Relaxed point defects in PMgCuS4 (I-4)

Each is one defect in a periodic cell, named by the atoms that it adds and removes. Nearby atoms may have rearranged, and its site needn't be the most stable one. Unless it was free, the lattice is the bulk crystal's, which may come from another functional.

Ni in place of one Cu atom (Cu7Mg8NiP8S32, charge +1, atomic moments summing to 1.8 μB), loosely relaxed in r2SCAN:
56
Lattice="-11.3761 0 0 0 -11.3761 0 -5.6881 -5.6881 9.1931" pbc="T T T"
P -8.535 -8.537 0.004
P -2.789 -2.868 -0.001
P -8.583 -2.813 0.003
S -9.707 -9.868 1.042
S -4.025 -9.855 1.035
S -4.028 -4.146 1.019
S -7.348 -1.537 1.023
S -7.364 -7.221 1.061
S -1.683 -7.212 1.059
S -9.703 -4.144 1.079
S -1.671 -1.526 1.067
Cu -8.526 -11.389 2.278
Cu -2.855 -11.365 2.29
Mg -11.373 -8.537 2.265
Mg -5.677 -8.534 2.3
Cu -8.519 -5.685 2.294
Cu -2.854 -5.671 2.274
Mg -5.677 -2.84 2.326
Mg -11.382 -2.838 2.374
S -4.37 -12.541 3.545
S -12.72 -10.181 3.54
S -7.017 -10.208 3.521
S -10.032 -6.88 3.533
S -4.343 -6.86 3.532
S -6.99 -4.522 3.532
S -10.055 -12.49 3.589
S -12.7 -4.573 3.584
P -11.436 -11.363 4.606
P -5.707 -11.374 4.584
P -11.32 -5.706 4.601
P -5.664 -5.692 4.582
S -12.566 -12.721 5.636
S -6.868 -12.7 5.64
S -4.536 -10.052 5.632
S -6.85 -7.015 5.612
S -10.197 -4.348 5.639
S -10.277 -10.033 5.729
S -12.482 -7.038 5.721
S -4.517 -4.37 5.655
Mg -14.302 -11.458 6.819
Mg -8.447 -5.613 6.815
Cu -11.375 -14.214 6.901
Cu -5.686 -14.211 6.89
Mg -8.515 -11.391 6.907
Cu -5.688 -8.521 6.874
Mg -14.226 -5.674 6.905
Ni -11.383 -8.533 7.075
S -12.902 -15.388 8.135
S -9.848 -13.05 8.134
S -13.012 -9.738 8.067
S -7.178 -9.716 8.128
S -15.566 -7.341 8.127
S -9.738 -7.334 8.057
S -7.191 -15.383 8.152
S -15.561 -13.056 8.163
P -8.529 -14.222 9.19

Ni in place of one Cu atom (Cu7Mg8NiP8S32, charge +3, atomic moments summing to 3.4 μB), relaxed in r2SCAN:
56
Lattice="-11.3761 0 0 0 -11.3761 0 -5.6881 -5.6881 9.1931" pbc="T T T"
P -8.518 -8.519 0.011
S -9.703 -9.846 1.038
S -9.65 -4.157 1.005
S -1.737 -1.522 1.016
S -4.021 -9.881 1.054
S -7.366 -7.195 1.077
S -1.695 -7.231 1.058
S -4.038 -4.2 1.053
S -7.347 -1.483 1.069
Mg -11.369 -2.837 2.225
Cu -8.534 -11.351 2.314
Cu -2.837 -11.369 2.317
Mg -11.37 -8.536 2.274
Mg -5.681 -8.533 2.294
Cu -8.538 -5.68 2.313
Cu -2.848 -5.704 2.303
Mg -5.683 -2.838 2.307
S -10.058 -12.551 3.53
S -6.998 -10.203 3.55
S -12.684 -4.506 3.512
S -7.004 -4.524 3.534
S -4.354 -12.546 3.557
S -12.676 -10.197 3.56
S -10.068 -6.865 3.557
S -4.36 -6.866 3.563
P -11.395 -11.422 4.593
P -5.681 -11.379 4.603
P -5.69 -5.69 4.6
P -11.36 -5.644 4.582
S -12.572 -12.725 5.636
S -6.855 -12.718 5.632
S -6.861 -7.015 5.648
S -10.201 -4.346 5.648
S -10.187 -10.148 5.723
S -4.526 -10.054 5.674
S -12.592 -6.92 5.686
S -4.535 -4.352 5.656
Ni -11.382 -8.522 6.717
Cu -11.38 -14.215 6.893
Cu -5.691 -14.213 6.917
Mg -14.197 -11.368 6.895
Cu -5.692 -8.525 6.9
Mg -8.547 -5.696 6.875
Mg -8.476 -11.446 6.958
Mg -14.262 -5.617 6.968
S -7.222 -15.405 8.132
S -15.52 -13.045 8.128
S -12.844 -9.632 8.093
S -9.893 -7.429 8.081
S -15.547 -7.341 8.149
S -12.87 -15.37 8.17
S -9.871 -13.065 8.155
S -7.189 -9.725 8.161
P -8.55 -14.244 9.192
P -8.554 -8.589 9.181
P -14.193 -8.474 9.187

Ni in place of one Cu atom (Cu7Mg8NiP8S32, atomic moments summing to 0.9 μB), loosely relaxed in r2SCAN:
56
Lattice="-11.3761 0 0 0 -11.3761 0 -5.6881 -5.6881 9.1931" pbc="T T T"
P -8.54 -8.524 0.004
P -2.844 -8.535 0.002
S -4.021 -9.854 1.05
S -4.016 -4.156 1.031
S -9.695 -4.149 1.036
S -7.368 -1.515 1.036
S -1.682 -1.523 1.046
S -9.718 -9.839 1.057
S -7.373 -7.209 1.065
S -1.678 -7.221 1.067
Cu -8.543 -11.372 2.289
Cu -2.842 -11.368 2.297
Mg -11.375 -8.526 2.317
Mg -5.685 -8.528 2.293
Cu -8.54 -5.672 2.298
Cu -2.845 -5.674 2.288
Mg -11.371 -2.836 2.3
Mg -5.686 -2.837 2.269
S -4.38 -12.543 3.525
S -7.012 -10.201 3.528
S -4.364 -6.851 3.53
S -12.694 -4.52 3.543
S -6.995 -4.507 3.521
S -10.062 -12.525 3.56
S -12.699 -10.2 3.553
S -10.055 -6.85 3.552
P -11.403 -11.383 4.622
P -5.697 -11.374 4.583
P -11.366 -5.67 4.609
P -5.684 -5.68 4.582
S -12.58 -12.718 5.643
S -6.868 -12.695 5.636
S -4.525 -10.059 5.639
S -6.865 -6.998 5.626
S -4.525 -4.36 5.648
S -12.53 -6.982 5.708
S -10.201 -4.346 5.658
S -10.253 -10.086 5.752
Cu -11.383 -14.207 6.905
Cu -5.691 -14.206 6.889
Mg -14.236 -11.382 6.88
Mg -8.513 -11.388 6.91
Ni -11.369 -8.505 6.892
Cu -5.689 -8.518 6.87
Mg -14.231 -5.666 6.898
Mg -8.513 -5.669 6.873
S -12.909 -15.383 8.145
S -7.21 -15.384 8.135
S -15.545 -13.042 8.138
S -9.848 -13.048 8.144
S -12.924 -9.659 8.053
S -7.184 -9.712 8.129
S -9.82 -7.383 8.056
S -15.561 -7.335 8.124
P -14.235 -8.507 9.163
P -8.512 -8.544 9.168

Ni in place of one Cu atom (Cu15Mg16NiP16S64, charge -1), relaxed in r2SCAN:
112
Lattice="0 -11.3761 -9.1931 -11.3761 0 -9.1931 11.3761 0 -9.1931" pbc="T T T"
Cu 2.838 -11.374 -25.282
Mg 0.001 -8.533 -25.224
S -1.331 -10.226 -24.068
P 0.001 -11.354 -22.968
P -0.002 -5.71 -22.972
S -4.506 -10.073 -21.901
S 1.095 -9.985 -21.904
S -1.099 -7.08 -21.912
Mg 2.794 -11.31 -20.74
Cu -5.672 -8.526 -20.676
Ni 0.001 -8.525 -20.688
Cu 5.674 -8.539 -20.678
Mg -2.793 -5.755 -20.738
Mg -2.777 -11.326 -20.633
Mg 2.777 -5.739 -20.636
S -1.453 -9.626 -19.466
S 1.451 -7.433 -19.464
S -1.54 -4.024 -19.472
S -7.222 -9.695 -19.448
S 4.155 -9.723 -19.442
S -4.156 -7.341 -19.44
P -2.822 -8.535 -18.401
P 2.82 -8.53 -18.403
P 8.535 -8.538 -18.384
P 2.839 -2.849 -18.387
S -4.018 -9.854 -17.338
S 1.692 -9.866 -17.307
S 7.357 -9.855 -17.336
S -9.707 -9.839 -17.323
S -7.357 -7.214 -17.335
S -1.692 -7.203 -17.304
S 4.016 -7.213 -17.338
S -4.022 -4.16 -17.336
S 1.667 -4.162 -17.328
S -1.678 -1.544 -17.339
Cu -2.842 -11.37 -16.092
Mg -5.675 -8.536 -16.103
Mg 0.002 -8.532 -16.147
Mg 5.676 -8.528 -16.106
Cu -2.861 -5.676 -16.079
Cu 2.842 -5.694 -16.093
Mg 0.005 -2.832 -16.075
S -7.004 -10.2 -14.853
S -1.305 -10.202 -14.857
S 1.305 -6.861 -14.855
S 7.003 -6.864 -14.852
S -10.044 -6.839 -14.876
S 4.387 -10.21 -14.841
S -4.387 -6.852 -14.84
S -7.001 -4.51 -14.845
S -1.32 -4.513 -14.844
S 4.374 -4.521 -14.849
S -4.375 -1.177 -14.844
S 1.319 -1.172 -14.841
P -5.692 -11.373 -13.792
P 0.004 -11.373 -13.795
P -5.702 -5.687 -13.774
P -0.005 -5.691 -13.793
P 5.691 -5.693 -13.791
P -5.676 -0.001 -13.774
S -4.517 -10.055 -12.739
S 1.176 -10.063 -12.728
S -6.87 -6.995 -12.71
S -1.176 -7.005 -12.729
S 4.518 -7.013 -12.738
S -10.185 -4.376 -12.741
S -4.522 -4.374 -12.719
S 1.163 -4.379 -12.728
S 6.866 -4.392 -12.727
S -6.855 -1.318 -12.722
S -1.194 -1.314 -12.74
S 4.51 -1.3 -12.729
Cu 0.001 -8.532 -11.493
Mg -2.843 -5.685 -11.485
Mg 2.849 -5.689 -11.501
Cu -11.369 -2.858 -11.504
Cu -5.689 -2.844 -11.476
Cu -0.008 -2.829 -11.504
Cu 5.689 -2.844 -11.512
Mg -8.532 -0.004 -11.484
S -1.53 -9.707 -10.257
S -4.154 -7.369 -10.257
S 1.53 -7.356 -10.257
S -7.236 -4.021 -10.259
S 4.16 -4.009 -10.266
S -4.142 -1.666 -10.26
S 1.539 -1.663 -10.28
S 7.216 -1.677 -10.266
S -1.523 -4.014 -10.247
S -9.855 -1.673 -10.248
P 2.84 -8.528 -9.19
P 8.53 -2.857 -9.212
P -2.841 -2.841 -9.194
P 2.844 -2.832 -9.212
S -1.67 -7.229 -8.129
S -4.013 -4.159 -8.138
S 1.678 -4.147 -8.147
S -7.364 -1.532 -8.137
S -1.668 -1.53 -8.134
S 4.022 -1.531 -8.143
Cu -2.838 -5.69 -6.896
Cu 2.857 -5.669 -6.91
Mg -0.003 -2.856 -6.882
Mg -5.688 -2.845 -6.896
Mg 5.688 -2.844 -6.898
Cu 2.864 -0.01 -6.886
Cu 8.521 -0.019 -6.91
S -1.32 -4.515 -5.651
S -4.375 -1.168 -5.656
S 1.32 -1.173 -5.652
S -1.163 -1.312 -3.539
Mg -2.847 0 -2.308
